Relaxed structures from a DFT study of an interstitial O2 molecule in amorphous Ga-Zn oxide (Ga:Zn = 1:5)

They can include metastable forms and reference structures, such as a clean host or a free molecule. Learned potentials proposed many of the starting structures, and made any amorphous part.

A periodic cell (Ga12O78Zn60), relaxed in r2SCAN:
150
Lattice="12.2873 0 0 0 12.2873 0 0 0 12.2873" pbc="T T T"
Zn 11.479 5.601 0.007
Zn 8.301 0.565 0.103
O 7.165 8.524 0.099
O 9.833 6.949 0.253
O 1.018 6.223 0.397
O 4.945 10.938 0.374
Zn 11.443 0.635 0.638
Zn 3.695 9.645 0.636
Zn 2.115 12.062 0.568
O 3.547 1.117 0.948
O 8.813 2.265 0.91
O 4.114 5.984 0.992
O 12.175 8.85 1.009
Zn 8.786 5.467 1.102
Zn 9.175 10.236 1.308
O 1.553 3.395 1.394
Zn 2.356 5.147 1.399
O 7.64 11.491 1.361
O 10.59 4.64 1.511
O 10.606 11.484 1.521
Zn 1.347 7.686 1.554
Zn 5.545 4.753 1.679
Zn 10.652 7.767 1.786
Zn 4.742 12.12 1.837
O 2.898 8.637 1.944
O 7.161 5.902 1.97
Zn 7.225 7.923 1.998
Zn 12.041 10.341 2.235
Zn 2.918 2.376 2.315
O 1.398 11.403 2.353
Zn 11.906 3.383 2.469
O 9.005 8.72 2.495
O 11.777 1.385 2.605
Zn 4.169 7.188 2.602
O 5.565 8.483 2.756
Zn 8.693 2.532 2.873
O 4.427 3.535 2.917
O 5.845 0.831 3.089
O 2.476 6.179 3.18
Ga 7.335 11.992 3.172
Zn 2.419 9.989 3.305
Zn 10.427 12.23 3.374
O 4.054 11.059 3.503
O 7.138 3.483 3.556
O 11.224 7.192 3.564
Zn 0.905 0.514 3.683
O 8.732 0.721 3.682
Ga 5.672 2.503 3.88
O 10.106 3.35 3.933
O 0.184 4.606 3.897
Zn 10.424 5.334 3.878
Zn 7.149 5.417 3.963
O 11.097 10.405 3.998
O 2.427 1.654 4.062
Zn 0.766 6.533 4.127
Ga 5.258 9.709 4.058
Zn 3.655 4.925 4.167
Zn 9.947 8.707 4.24
O 6.91 10.542 4.248
O 5.279 5.944 4.367
O 1.447 8.879 4.516
O 8.775 6.145 4.67
Zn 3.715 0.309 4.759
Zn 1.196 3.243 4.819
Zn 0.271 10.154 5.318
Ga 10.421 2.529 5.503
O 4.544 8.85 5.533
O 4.992 1.988 5.582
O 2.751 4.1 5.686
O 0.912 12.082 5.65
Zn 5.043 6.987 5.962
Zn 7.557 10.236 6.045
O 10.186 0.69 6.119
O 12.165 2.541 6.068
O 0.772 6.586 6.117
Zn 2.351 8.252 6.115
O 9.09 8.884 6.082
Zn 8.323 6.792 6.404
O 4.145 11.619 6.422
O 8.891 2.889 6.558
O 7.37 12.13 6.629
Ga 3.782 2.908 6.687
Ga 11.774 0.105 6.843
Zn 5.596 0.487 6.949
Zn 11.412 6.503 6.87
Zn 2.026 5.394 7.036
O 11.599 10.532 7.027
Ga 8.595 1.081 7.071
O 3.349 6.853 7.134
O 6.546 6.651 7.186
Zn 2.33 11.723 7.199
Zn 4.521 9.831 7.264
O 2.053 9.728 7.372
O 2.642 1.693 7.498
O 9.781 5.815 7.533
Ga 10.164 9.49 7.473
O 6.576 9.512 7.612
Zn 0.815 2.446 7.78
Ga 9.133 4.071 7.984
O 4.374 3.977 8.051
O 11.238 8.112 8.098
Zn 5.919 5.051 8.238
O 12.024 0.888 8.541
O 1.267 4.22 8.48
Zn 0.54 9.307 8.532
O 5.365 0.942 8.813
O 7.583 4.306 8.848
Zn 6.16 7.88 8.77
O 9.377 10.467 8.808
O 8.421 1.205 8.905
O 10.508 3.315 8.915
Zn 7.449 10.447 8.939
Zn 3.291 7.408 9.019
O 4.402 9.011 9.102
O 2.447 11.819 9.235
Zn 3.491 1.182 9.282
Zn 10.316 6.896 9.348
Zn 3.025 4.109 9.486
Zn 10.271 1.565 9.623
Zn 11.971 4.281 9.673
Ga 6.847 0.782 9.852
O 8.559 7.406 9.888
O 5.867 6.308 9.96
O 1.601 8.415 10.005
Zn 3.006 10.087 9.969
Zn 0.714 12.217 10.033
O 11.978 10.505 10.143
Zn 7.715 5.632 10.275
O 3.046 5.895 10.264
O 11.73 6.095 10.341
Ga 10.177 10.906 10.445
O 7.232 11.355 10.537
O 3.001 2.538 10.674
Zn 1.304 6.636 10.776
O 10.031 0.365 11.164
Zn 4.699 5.756 11.425
O 6.586 1.508 11.518
O 11.868 3.462 11.466
Zn 0.575 9.441 11.548
O 8.601 4.553 11.627
Ga 8.746 8.121 11.571
O 9.6 9.74 11.712
O 0.728 0.736 11.832
O 2.275 10.405 11.803
Zn 4.556 2.22 11.932
Zn 1.332 2.63 11.876
Zn 7.279 3.242 11.961
Zn 6.649 10.367 12.146
O 5.467 3.932 12.162
Zn 10.143 3.298 12.269
